Relaxed structures: Pnma NaMgF3(001) on R-3m Sr3P2O8(01-12)

1 cell of NaMgF3(001) on 1 of Sr3P2O8(01-12), with [100] along [2-1-10]; the film is strained by −1.5% and −3.7% in the plane and +1.9% along its normal. The learned potential PET-MAD placed the film on the substrate, for up to three pairs of terminations. DFT then relaxed up to 6 Å on each side of the interface, with the rest of the substrate held and the rest of the film rigid, and the same atoms of each slab alone.

The interface (42 F, 14 Mg, 14 Na, 40 O, 10 P and 15 Sr atoms), relaxed in r2SCAN+rVV10:
135
Lattice="5.3633 0 0 0 7.2728 0 0 0 53.76" pbc="T T F"
O 2.682 3.683 6.993
Sr 5.362 3.048 7.48
O 2.69 6.2 7.601
P 2.684 4.766 8.084
O 1.377 1.553 8.927
O 3.987 1.552 8.928
O 1.408 4.544 8.997
O 3.957 4.541 9
Sr 0.002 6.704 9.102
P 2.681 1.377 9.735
O 2.682 7.269 10.417
Sr 0.001 2.969 10.775
O 2.68 2.47 10.852
O 5.363 5.542 11.315
Sr 2.683 5.032 11.386
O 0 0.746 11.742
P 0 6.643 12.407
O 1.258 3.477 13.094
O 4.105 3.477 13.094
Sr 2.682 1.34 13.191
O 1.258 6.476 13.288
O 4.105 6.476 13.288
P 0 3.31 13.975
O 0 1.927 14.627
Sr 2.682 4.933 14.923
O 0 4.404 15.066
O 2.682 0.253 15.52
Sr 0 6.997 15.663
O 2.682 2.731 15.959
P 2.682 1.348 16.61
O 1.424 5.454 17.297
O 3.939 5.454 17.297
Sr 0 3.318 17.394
O 1.424 1.181 17.491
O 3.939 1.181 17.491
P 2.682 5.287 18.178
O 2.682 3.904 18.829
Sr 0 6.911 19.125
O 2.682 6.382 19.268
O 0 2.231 19.722
Sr 2.682 1.702 19.865
O 0 4.709 20.162
P 0 3.325 20.813
O 1.258 0.159 21.5
O 4.105 0.159 21.5
Sr 2.682 5.295 21.597
O 1.258 3.158 21.694
O 4.105 3.158 21.694
P 5.362 7.251 22.381
O 0.003 5.847 22.988
Sr 2.68 1.549 23.417
O 5.355 1.047 23.512
Sr 0.015 3.662 23.944
O 2.712 4.097 23.891
O 2.681 6.599 24.292
P 2.682 5.223 24.967
O 1.378 5.048 25.753
O 3.959 5.066 25.803
O 1.392 2.006 25.854
Sr 0.026 7.157 25.893
O 3.871 1.867 26.046
P 2.558 1.766 26.87
Sr 5.353 3.679 27.184
O 2.382 0.388 27.533
O 2.543 2.871 27.94
F 5.193 6.882 28.397
F 1.366 4.944 29.062
F 5.224 2.77 29.222
Mg 1.548 6.855 29.376
Na 4.035 1.065 29.63
Mg 1.682 3.164 29.814
Na 4.635 4.988 29.997
F 1.848 1.309 30.205
F 3.15 6.454 30.654
F 3.19 3.637 30.884
F 0.469 6.507 31.147
F 0.624 3.596 31.48
F 4.453 1.394 31.81
Na 1.89 5.158 32.326
Mg 4.286 6.856 32.344
Na 1.348 1.399 32.4
Mg 4.309 3.195 32.434
F 4.133 5.045 32.926
F 2.69 7.197 33.443
F 2.729 2.787 33.519
F 0.035 7.216 33.949
F 0.011 2.808 34.035
F 1.434 5.013 34.522
Na 4.009 1.376 35.025
Mg 1.613 3.194 35.084
Na 4.581 5.013 35.142
Mg 1.614 6.831 35.084
F 1.794 1.376 35.646
F 3.205 3.578 36.17
F 3.205 6.447 36.171
F 0.524 3.577 36.683
F 0.524 6.448 36.685
F 4.476 1.376 37.207
Na 1.899 5.012 37.711
Na 1.327 1.376 37.829
Mg 4.295 3.194 37.769
Mg 4.295 6.831 37.77
F 4.114 5.012 38.332
F 2.703 2.81 38.856
F 2.703 7.214 38.855
F 0.022 2.813 39.369
F 0.021 7.212 39.371
F 1.434 5.013 39.893
Na 4.009 1.376 40.396
Mg 1.613 3.194 40.456
Na 4.581 5.013 40.514
Mg 1.614 6.831 40.456
F 1.794 1.376 41.018
F 3.205 3.578 41.542
F 3.205 6.447 41.542
F 0.506 3.578 42.06
F 0.506 6.448 42.061
F 4.456 1.378 42.614
Na 1.84 5.012 43.149
Na 1.294 1.375 43.152
Mg 4.281 3.199 43.166
Mg 4.281 6.829 43.165
F 4.077 5.014 43.751
F 2.612 2.869 44.148
F 2.612 7.157 44.146
F 0.041 2.897 44.782
F 0.039 7.133 44.781
Mg 1.721 3.114 45.825
Mg 1.72 6.915 45.823
F 1.3 5.015 45.894
Na 4.372 5.015 45.984
Na 4.379 1.38 46.243
F 1.288 1.378 46.56
F 3.345 3.258 46.774
F 3.345 6.772 46.77

The strained slab of Pnma NaMgF3(001) alone (42 F, 14 Mg and 14 Na atoms), relaxed in r2SCAN+rVV10:
70
Lattice="5.3633 0 0 0 7.2728 0 0 0 32" pbc="T T F"
F 5.237 3.133 7.006
F 5.241 6.891 7.005
F 1.933 5.013 7.207
Na 4.205 5.013 7.505
Na 4.207 1.373 7.775
F 1.923 1.377 7.888
Mg 1.503 3.278 7.938
Mg 1.506 6.749 7.938
F 3.175 3.507 8.993
F 3.18 6.524 8.988
F 0.612 3.522 9.622
F 0.616 6.508 9.625
F 4.504 1.378 10.014
Na 1.369 1.377 10.648
Mg 4.304 3.196 10.596
Na 1.923 5.009 10.615
Mg 4.305 6.834 10.596
F 4.128 5.015 11.159
F 2.718 2.814 11.712
F 2.72 7.218 11.713
F 0.02 2.812 12.224
F 0.02 7.219 12.225
F 1.431 5.016 12.755
Na 4.006 1.379 13.258
Mg 1.61 3.197 13.318
Mg 1.611 6.834 13.318
Na 4.578 5.015 13.376
F 1.791 1.379 13.88
F 3.202 3.581 14.404
F 3.202 6.45 14.405
F 0.521 3.58 14.916
F 0.521 6.451 14.918
F 4.473 1.379 15.441
Na 1.896 5.015 15.945
Mg 4.292 3.197 16.003
Mg 4.293 6.834 16.004
Na 1.324 1.379 16.062
F 4.112 5.015 16.566
F 2.7 2.813 17.09
F 2.7 7.217 17.089
F 0.018 2.815 17.603
F 0.018 7.215 17.605
F 1.431 5.016 18.127
Na 4.006 1.379 18.63
Mg 1.61 3.197 18.689
Na 4.578 5.015 18.748
Mg 1.611 6.834 18.689
F 1.791 1.379 19.252
F 3.202 3.581 19.776
F 3.202 6.45 19.776
F 0.503 3.58 20.294
F 0.503 6.451 20.295
F 4.453 1.381 20.848
Na 1.29 1.378 21.386
Mg 4.278 3.202 21.4
Na 1.837 5.015 21.383
Mg 4.278 6.832 21.399
F 4.074 5.017 21.985
F 2.609 2.872 22.381
F 2.61 7.159 22.38
F 0.037 2.9 23.015
F 0.036 7.136 23.014
Mg 1.718 3.117 24.058
F 1.297 5.018 24.127
Mg 1.717 6.918 24.057
Na 4.369 5.018 24.218
Na 4.376 1.383 24.477
F 1.284 1.381 24.794
F 3.342 3.261 25.008
F 3.342 6.775 25.003
